Relaxed structures from a DFT study of Hf(NEtMe)4 adsorbed on bare C54-TiSi2(001)

They can include metastable forms and reference structures, such as a clean host or a free molecule. Learned potentials proposed many of the starting structures, and made any amorphous part.

A slab (C12H32HfN4Si64Ti32), relaxed in optB88-vdW with the first 48 atoms held:
145
Lattice="12.6778 0 0 -1.7814 12.6219 0 0 0 30.312" pbc="T T F"
Si 5.014 0.257 5.052
Ti 2.265 0.789 5.052
Si 12.195 1.321 5.052
Si 9.545 1.835 5.052
Ti 6.797 2.366 5.052
Si 4.05 2.899 5.052
Si 1.398 3.412 5.052
Ti 11.329 3.945 5.052
Si 8.581 4.476 5.052
Si 5.93 4.99 5.052
Ti 3.183 5.522 5.052
Si 0.434 6.054 5.052
Si 10.462 6.568 5.052
Ti 7.714 7.1 5.052
Si 4.966 7.632 5.052
Si 2.316 8.146 5.052
Ti -0.433 8.677 5.052
Si 9.498 9.21 5.052
Si 6.847 9.723 5.052
Ti 4.099 10.256 5.052
Si 1.351 10.787 5.052
Si -1.299 11.3 5.052
Ti 8.631 11.833 5.052
Si 5.883 12.365 5.052
Ti 0 0 7.201
Si 9.93 0.532 7.201
Si 7.279 1.046 7.201
Ti 4.532 1.578 7.201
Si 1.783 2.11 7.201
Si 11.811 2.623 7.201
Ti 9.063 3.156 7.201
Si 6.315 3.688 7.201
Si 3.665 4.201 7.201
Ti 0.916 4.733 7.201
Si 10.847 5.265 7.201
Si 8.196 5.779 7.201
Ti 5.448 6.311 7.201
Si 2.701 6.843 7.201
Si 0.049 7.357 7.201
Ti 9.98 7.889 7.201
Si 7.231 8.421 7.201
Si 4.581 8.934 7.201
Ti 1.834 9.466 7.201
Si -0.914 9.999 7.201
Si 9.113 10.512 7.201
Ti 6.364 11.045 7.201
Si 3.617 11.576 7.201
Si 0.966 12.089 7.201
Si 0.819 1.071 9.325
Si 8.247 2.085 9.325
Si -0.031 3.708 9.307
Si 1.854 5.742 9.336
Si 6.36 7.373 9.316
Ti 3.637 7.887 9.315
Si 0.903 8.413 9.313
Si 5.429 10.025 9.345
Si 7.302 12.074 9.313
Si 3.74 0.477 9.361
Ti 10.87 1.58 9.397
Si 5.312 2.683 9.356
Si 9.929 4.232 9.443
Ti 7.221 4.744 9.393
Si 4.474 5.338 9.352
Ti 11.772 6.332 9.379
Si 9.067 6.827 9.424
Si 10.9 8.935 9.446
Ti 8.184 9.457 9.356
Si 2.808 10.438 9.352
Ti 0.059 11.026 9.403
Si 10.027 11.545 9.429
Ti 6.342 0.023 9.458
Ti 2.714 3.133 9.462
Si 2.196 0.584 11.223
Si 6.852 2.555 11.201
Si -0.484 4.839 11.37
Si 6.802 6.238 11.385
Ti 1.377 7.07 11.412
Si 0.572 9.544 11.415
Si 7.785 10.953 11.378
Si 11.604 0.195 11.492
Ti 8.682 0.748 11.475
Ti 0.381 2.414 11.469
Si 10.153 2.967 11.512
Ti 4.88 4.112 11.471
Si 8.627 8.089 11.507
Ti 5.939 8.705 11.454
Si 5.287 11.181 11.536
Ti 2.406 11.675 11.472
Si 1.994 4.6 11.566
Si 4.159 6.714 11.554
Si 11.391 7.691 11.617
Si 3.175 9.072 11.563
Ti 9.624 5.6 11.742
Ti 10.307 10.166 11.729
Si 6.118 0.538 12.311
Si 2.96 2.612 12.293
H 7.058 4.355 13.424
H 6.982 9.307 13.461
H -0.698 11.572 13.576
N 10.37 10.192 13.843
N 9.772 5.538 13.884
H -0.758 5.554 13.936
H -0.214 9.914 13.947
H 11.186 3.949 14.128
H 6.031 7.937 14.138
Hf 9.891 7.913 14.127
H 8.364 10.842 14.108
H 7.008 5.946 14.228
C -0.941 10.694 14.205
C 7.303 4.898 14.347
H 0.168 7.641 14.294
C 11.075 5.018 14.38
C 6.741 8.756 14.394
H 9.573 12.104 14.37
C 9.355 11.033 14.523
H 9.046 3.684 14.576
C 8.777 4.751 14.682
H 5.172 10.184 14.789
N 7.998 8.195 14.892
H 6.702 4.458 15.155
C 6.019 9.736 15.325
C 0.002 7.644 15.383
H 11.14 5.124 15.474
H 9.317 10.834 15.606
H 8.932 4.993 15.749
N 11.259 7.806 15.692
H 6.685 10.544 15.65
C -0.725 11.109 15.663
H 0.42 6.699 15.771
H 0.601 8.471 15.805
H 0.346 11.298 15.814
H -1.256 12.035 15.909
C 7.818 7.604 16.223
H 5.623 9.233 16.215
H 6.936 6.942 16.254
H -1.04 10.329 16.359
H 8.684 6.988 16.495
H 7.695 8.365 17.011
C 11.055 7.943 17.137
H 10.093 8.437 17.326
H -0.851 8.62 17.548
H 10.314 5.94 17.613
H -0.607 6.113 17.774
C 11.113 6.626 17.921
H 10.999 6.819 18.996

The free adsorbate (C12H32HfN4), relaxed in optB88-vdW:
49
C12H32HfN4
Hf 0.241 -0.244 -0.022
C 1.401 2.904 -2.524
C 0.197 1.997 -2.248
N 0.552 0.64 -1.846
C 1.078 -0.172 -2.936
H 2.038 2.974 -1.634
H 2.013 2.524 -3.35
H 1.07 3.915 -2.794
H -0.446 1.962 -3.151
H -0.415 2.446 -1.453
H 1.206 -1.215 -2.609
H 0.389 -0.182 -3.802
H 2.06 0.175 -3.301
C -3.288 1.709 1.466
C -2.15 0.76 1.858
N -0.904 0.989 1.141
C -0.258 2.256 1.462
H -3.488 1.648 0.389
H -3.047 2.751 1.707
H -4.207 1.448 2.004
H -1.975 0.845 2.95
H -2.463 -0.278 1.675
H -0.811 3.134 1.089
H 0.748 2.299 1.011
H -0.126 2.383 2.554
C -2.51 -1.083 -1.601
C -1.882 -2.341 -1.007
N -0.666 -2.082 -0.243
C -0.123 -3.324 0.292
H -1.831 -0.592 -2.308
H -2.769 -0.357 -0.818
H -3.433 -1.336 -2.136
H -2.625 -2.842 -0.355
H -1.669 -3.059 -1.824
H 0.807 -3.138 0.84
H 0.102 -4.049 -0.513
H -0.836 -3.817 0.979
C 1.099 -0.926 3.14
C 2.342 -0.909 2.255
N 2.069 -0.601 0.857
C 3.305 -0.587 0.083
H 1.367 -1.228 4.158
H 0.349 -1.639 2.769
H 0.629 0.063 3.189
H 2.844 -1.896 2.319
H 3.068 -0.18 2.668
H 3.822 -1.564 0.128
H 4.013 0.173 0.461
H 3.108 -0.357 -0.97
